Relaxed structures from a DFT study of these cases:
- Ge on Ti's site in TiSi (Pnma)
- Ge on Si's site in TiSi (Pnma)

They can include metastable forms and reference structures, such as a clean host or a free molecule. Learned potentials proposed many of the starting structures, and made any amorphous part.

A periodic cell (GeSi96Ti95), relaxed in r2SCAN:
192
Lattice="0 -10.8938 9.9812 0 10.8938 9.9812 -13.0156 0 -9.9812" pbc="T T T"
Si -12.724 -2.722 -6.77
Ti -10.907 -0.897 -6.831
Si -12.737 0.908 -6.762
Si -9.552 0.908 -5.51
Ti -11.882 -2.736 -4.352
Ti -11.882 4.551 -4.352
Ti -11.888 0.908 -4.324
Si -10.072 -0.947 -4.214
Si -10.072 2.762 -4.214
Si -6.803 -0.904 -3.223
Ti -8.613 -2.734 -3.133
Ti -8.636 0.908 -3.09
Ti -10.913 -4.525 -1.863
Ti -4.4 -0.906 -1.859
Ti -10.913 6.341 -1.863
Si -12.729 -6.353 -1.777
Si -12.741 -2.727 -1.773
Si -6.222 -2.72 -1.777
Ti -10.925 -0.908 -1.825
Si -12.742 0.908 -1.764
Si -6.222 0.908 -1.772
Ti -10.925 2.723 -1.825
Si -12.741 4.542 -1.773
Si -12.729 8.168 -1.777
Si -9.494 -6.337 -0.733
Si -9.476 -2.719 -0.721
Si -9.485 0.908 -0.699
Si -2.967 0.908 -0.725
Si -9.476 4.535 -0.721
Ti -7.654 -4.54 -0.641
Ti -7.654 -0.907 -0.638
Ti -7.654 2.722 -0.638
Ti -11.885 -9.986 0.629
Ti -11.868 -6.351 0.632
Ti -11.875 -2.721 0.638
Ti -5.358 -2.716 0.637
Ti -11.872 0.908 0.648
Ti -5.361 0.908 0.64
Ti -11.875 4.536 0.638
Ti -5.358 4.531 0.637
Ti -11.868 8.166 0.632
Si -10.007 -8.16 0.721
Si -10.058 -4.529 0.716
Si -10.048 -0.91 0.734
Si -3.535 -0.905 0.72
Si -10.048 2.726 0.734
Si -3.535 2.721 0.72
Si -10.058 6.344 0.716
Ti -8.607 -6.31 1.839
Si -6.777 -4.529 1.77
Si -6.792 -0.906 1.774
Si -0.281 -0.909 1.772
Si -6.792 2.722 1.774
Si -6.777 6.345 1.77
Ti -8.607 8.126 1.839
Ti -8.612 -2.726 1.854
Ti -2.108 -2.72 1.856
Ti -8.614 0.908 1.859
Ti -2.105 0.908 1.853
Ti -8.612 4.542 1.854
Ti -10.907 -4.538 3.134
Ti -4.396 -4.536 3.134
Ti -10.91 -0.91 3.139
Ti -4.396 -0.906 3.134
Ti -10.91 2.726 3.139
Ti -4.396 2.722 3.134
Ti -10.907 6.354 3.134
Ti -4.396 6.351 3.134
Ti -10.907 -8.181 3.151
Si -12.724 -6.356 3.211
Si -6.226 -6.365 3.196
Si -12.73 -2.727 3.216
Si -6.219 -2.721 3.218
Si -12.733 0.908 3.219
Si -6.219 0.908 3.22
Si -12.73 4.542 3.216
Si -6.219 4.536 3.218
Si -6.226 8.181 3.196
Ti -7.672 -8.188 4.34
Si -9.474 -6.358 4.258
Si -2.966 -6.353 4.266
Ti -7.65 -4.546 4.344
Ti -1.145 -4.536 4.348
Si -9.473 -2.724 4.267
Si -2.968 -2.724 4.268
Si -9.477 0.908 4.265
Si -2.964 0.908 4.269
Si -9.473 4.54 4.267
Si -2.968 4.539 4.268
Ti -7.65 6.361 4.344
Si -9.474 8.173 4.258
Ti -7.672 10.003 4.34
Ti -7.652 -0.907 4.352
Ti -1.143 -0.912 4.353
Ti -7.652 2.723 4.352
Ti -1.143 2.727 4.353
Ti -5.358 -9.986 5.628
Ti -5.368 -6.361 5.619
Ti -11.87 -2.723 5.629
Ti -5.359 -2.723 5.628
Ti -11.872 0.908 5.627
Ti -5.359 0.908 5.632
Ti -11.87 4.539 5.629
Ti -5.359 4.539 5.628
Ti -5.368 8.176 5.619
Si -3.539 -8.171 5.708
Si -10.045 -4.539 5.707
Si -3.543 -4.542 5.71
Si -10.048 -0.909 5.711
Si -3.538 -0.908 5.711
Si -10.048 2.725 5.711
Si -3.538 2.724 5.711
Si -10.045 6.355 5.707
Si -3.543 6.358 5.71
Si -6.803 -8.175 6.758
Ti -2.11 -6.357 6.843
Ti -8.613 -6.344 6.848
Si -6.788 -4.539 6.758
Si -0.292 -4.543 6.763
Ti -8.613 -2.724 6.843
Ti -2.113 -2.727 6.844
Si -6.79 -0.905 6.765
Si -0.294 -0.913 6.771
Ti -8.62 0.908 6.835
Ti -2.11 0.908 6.847
Si -6.79 2.721 6.765
Si -0.294 2.728 6.771
Ti -8.613 4.539 6.843
Ti -2.113 4.543 6.844
Si -6.788 6.355 6.758
Si -0.292 6.358 6.763
Ti -2.11 8.173 6.843
Ti -4.4 -8.172 8.122
Ti -4.397 -4.544 8.125
Ti -10.913 -0.908 8.118
Ti -4.396 -0.907 8.125
Ti -10.913 2.724 8.118
Ti -4.396 2.723 8.125
Ti -4.397 6.36 8.125
Si -6.222 -6.358 8.204
Si -6.217 -2.728 8.204
Si -12.727 0.908 8.203
Si -6.225 0.908 8.229
Si -6.217 4.544 8.204
Si -9.494 -2.741 9.248
Si -9.477 0.908 9.232
Ti -1.141 -8.173 9.339
Si -2.966 -6.359 9.257
Ti -7.654 -4.538 9.34
Ti -1.147 -4.543 9.34
Si -2.968 -2.728 9.258
Ti -7.66 -0.941 9.316
Ti -1.148 -0.911 9.345
Si -2.966 0.908 9.263
Ti -1.148 2.726 9.345
Ti -7.66 2.757 9.316
Si -2.968 4.543 9.258
Ti -1.147 6.358 9.34
Si -2.966 8.175 9.257
Ti -1.141 9.989 9.339
Ti -5.35 -2.735 10.623
Ti -5.32 0.908 10.623
Ti -5.35 4.551 10.623
Si -3.536 -4.544 10.701
Si -10.007 -0.918 10.702
Si -3.535 -0.915 10.702
Si -3.535 2.73 10.702
Si -3.536 6.36 10.701
Si -6.833 -0.886 11.745
Si -6.833 2.702 11.745
Si -0.281 -8.169 11.753
Ti -2.108 -6.358 11.837
Si -0.285 -4.541 11.752
Ti -2.107 -2.727 11.835
Si -0.287 -0.909 11.759
Ti -2.109 0.908 11.834
Si -0.287 2.724 11.759
Ti -2.107 4.542 11.835
Si -0.285 6.357 11.752
Ge -8.889 0.908 12.183
Ti -4.385 -0.913 13.111
Ti -4.385 2.728 13.111
Si -6.186 0.908 13.203
Si -2.966 -2.725 14.247
Si -2.959 0.908 14.247
Ti -1.145 -4.542 14.33
Ti -1.143 -0.912 14.332
Ti -1.143 2.727 14.332
Si -3.539 -0.907 15.689
Si -0.286 -0.908 16.743
Si -0.286 2.724 16.743
Ti -2.107 0.908 16.826

A periodic cell (GeSi95Ti96), relaxed in r2SCAN:
192
Lattice="0 -10.8938 9.9812 0 10.8938 9.9812 -13.0156 0 -9.9812" pbc="T T T"
Ti -10.924 -0.931 -6.853
Si -12.739 -2.729 -6.765
Si -12.729 0.908 -6.766
Ge -9.452 0.908 -5.756
Ti -11.875 -2.727 -4.353
Ti -11.875 4.543 -4.353
Si -10.056 -0.925 -4.25
Ti -11.879 0.908 -4.346
Si -10.056 2.74 -4.25
Si -6.792 -0.908 -3.213
Ti -8.614 -2.727 -3.134
Ti -8.616 0.908 -3.123
Ti -10.908 -4.54 -1.854
Ti -4.399 -0.908 -1.854
Ti -10.908 6.355 -1.854
Si -12.731 -6.355 -1.773
Si -12.73 -2.724 -1.773
Si -6.221 -2.724 -1.772
Ti -10.91 -0.907 -1.848
Si -12.733 0.908 -1.772
Si -6.221 0.908 -1.771
Ti -10.91 2.722 -1.848
Si -12.73 4.54 -1.773
Si -12.731 8.171 -1.773
Si -9.476 -6.355 -0.722
Si -9.476 -2.724 -0.721
Si -9.476 0.908 -0.717
Si -2.968 0.908 -0.722
Si -9.476 4.539 -0.721
Ti -7.653 -4.539 -0.64
Ti -7.653 -0.908 -0.639
Ti -7.653 2.723 -0.639
Ti -11.871 -9.986 0.639
Ti -11.871 -6.355 0.641
Ti -11.871 -2.724 0.641
Ti -5.362 -2.723 0.641
Ti -11.871 0.908 0.641
Ti -5.362 0.908 0.641
Ti -11.871 4.54 0.641
Ti -5.362 4.539 0.641
Ti -11.871 8.17 0.641
Si -10.048 -8.17 0.721
Si -10.047 -4.539 0.723
Si -10.048 -0.909 0.725
Si -3.54 -0.908 0.722
Si -10.048 2.724 0.725
Si -3.54 2.723 0.722
Si -10.047 6.355 0.723
Si -6.793 -4.537 1.772
Si -6.794 -0.908 1.774
Si -0.289 -0.909 1.772
Si -6.794 2.723 1.774
Si -6.793 6.353 1.772
Ti -8.614 -6.355 1.856
Ti -8.616 -2.724 1.856
Ti -2.111 -2.725 1.854
Ti -8.616 0.908 1.857
Ti -2.109 0.908 1.856
Ti -8.616 4.54 1.856
Ti -8.614 8.17 1.856
Ti -10.924 -8.147 3.128
Ti -10.909 -4.538 3.136
Ti -4.396 -4.536 3.135
Ti -10.908 -0.908 3.137
Ti -4.399 -0.908 3.136
Ti -10.908 2.724 3.137
Ti -4.399 2.723 3.136
Ti -10.909 6.354 3.136
Ti -4.396 6.351 3.135
Si -12.739 -6.349 3.217
Si -6.213 -6.348 3.214
Si -12.731 -2.723 3.217
Si -6.221 -2.722 3.217
Si -12.73 0.908 3.218
Si -6.222 0.908 3.218
Si -12.731 4.538 3.217
Si -6.221 4.538 3.217
Si -6.213 8.163 3.214
Si -9.475 -6.353 4.269
Si -2.969 -6.354 4.269
Si -9.476 -2.724 4.269
Si -2.967 -2.723 4.269
Si -9.476 0.908 4.269
Si -2.968 0.908 4.269
Si -9.476 4.539 4.269
Si -2.967 4.538 4.269
Si -9.475 8.169 4.269
Ti -7.628 -8.146 4.356
Ti -7.651 -4.538 4.351
Ti -1.146 -4.542 4.351
Ti -7.653 -0.908 4.35
Ti -1.145 -0.907 4.351
Ti -7.653 2.724 4.35
Ti -1.145 2.723 4.351
Ti -7.651 6.354 4.351
Ti -7.628 9.962 4.356
Ti -5.363 -9.986 5.631
Ti -5.363 -6.354 5.631
Ti -11.871 -2.723 5.631
Ti -5.362 -2.723 5.631
Ti -11.87 0.908 5.631
Ti -5.362 0.908 5.631
Ti -11.871 4.539 5.631
Ti -5.362 4.538 5.631
Ti -5.363 8.17 5.631
Si -3.54 -8.17 5.713
Si -10.048 -4.538 5.714
Si -3.54 -4.539 5.713
Si -10.048 -0.908 5.713
Si -3.539 -0.908 5.713
Si -10.048 2.724 5.713
Si -3.539 2.723 5.713
Si -10.048 6.353 5.714
Si -3.54 6.354 5.713
Si -6.792 -8.17 6.768
Ti -8.614 -6.351 6.847
Ti -2.109 -6.355 6.846
Si -6.792 -4.538 6.764
Si -0.287 -4.541 6.765
Ti -8.616 -2.724 6.845
Ti -2.109 -2.724 6.846
Si -6.793 -0.908 6.763
Si -0.287 -0.909 6.765
Ti -8.615 0.908 6.843
Ti -2.11 0.908 6.846
Si -6.793 2.723 6.763
Si -0.287 2.724 6.765
Ti -8.616 4.539 6.845
Ti -2.109 4.539 6.846
Si -6.792 6.353 6.764
Si -0.287 6.356 6.765
Ti -2.109 8.171 6.846
Ti -4.399 -8.17 8.127
Ti -4.398 -4.539 8.126
Ti -10.908 -0.909 8.125
Ti -4.399 -0.908 8.126
Ti -10.908 2.725 8.125
Ti -4.399 2.724 8.126
Ti -4.398 6.354 8.126
Si -6.221 -6.354 8.209
Si -6.221 -2.723 8.208
Si -12.73 0.908 8.208
Si -6.222 0.908 8.207
Si -6.221 4.539 8.208
Ti -1.146 -8.17 9.34
Si -2.968 -6.355 9.259
Ti -7.653 -4.539 9.341
Ti -1.146 -4.539 9.34
Si -9.476 -2.723 9.259
Si -2.968 -2.723 9.259
Ti -7.652 -0.908 9.341
Ti -1.145 -0.908 9.342
Si -9.477 0.908 9.251
Si -2.968 0.908 9.259
Ti -7.652 2.723 9.341
Ti -1.145 2.724 9.342
Si -2.968 4.539 9.259
Ti -1.146 6.355 9.34
Si -2.968 8.17 9.259
Ti -1.146 9.986 9.34
Ti -5.361 -2.726 10.619
Ti -5.36 0.908 10.62
Ti -5.361 4.541 10.619
Si -3.539 -4.539 10.702
Si -10.048 -0.908 10.703
Si -3.539 -0.908 10.703
Si -3.539 2.724 10.703
Si -3.539 6.355 10.702
Si -0.289 -8.169 11.753
Ti -2.111 -6.354 11.836
Si -0.288 -4.537 11.753
Ti -2.109 -2.723 11.836
Si -6.786 -0.912 11.755
Si -0.286 -0.908 11.755
Ti -8.591 0.908 11.791
Ti -2.108 0.908 11.836
Si -6.786 2.728 11.755
Si -0.286 2.723 11.755
Ti -2.109 4.539 11.836
Si -0.288 6.353 11.753
Ti -4.396 -0.909 13.116
Ti -4.396 2.724 13.116
Si -6.217 0.908 13.197
Si -2.968 0.908 14.25
Ti -1.146 -4.537 14.332
Si -2.969 -2.724 14.25
Ti -1.146 -0.908 14.332
Ti -1.146 2.723 14.332
Si -3.54 -0.908 15.694
Si -0.286 -0.908 16.745
Si -0.286 2.723 16.745
Ti -2.109 0.908 16.827
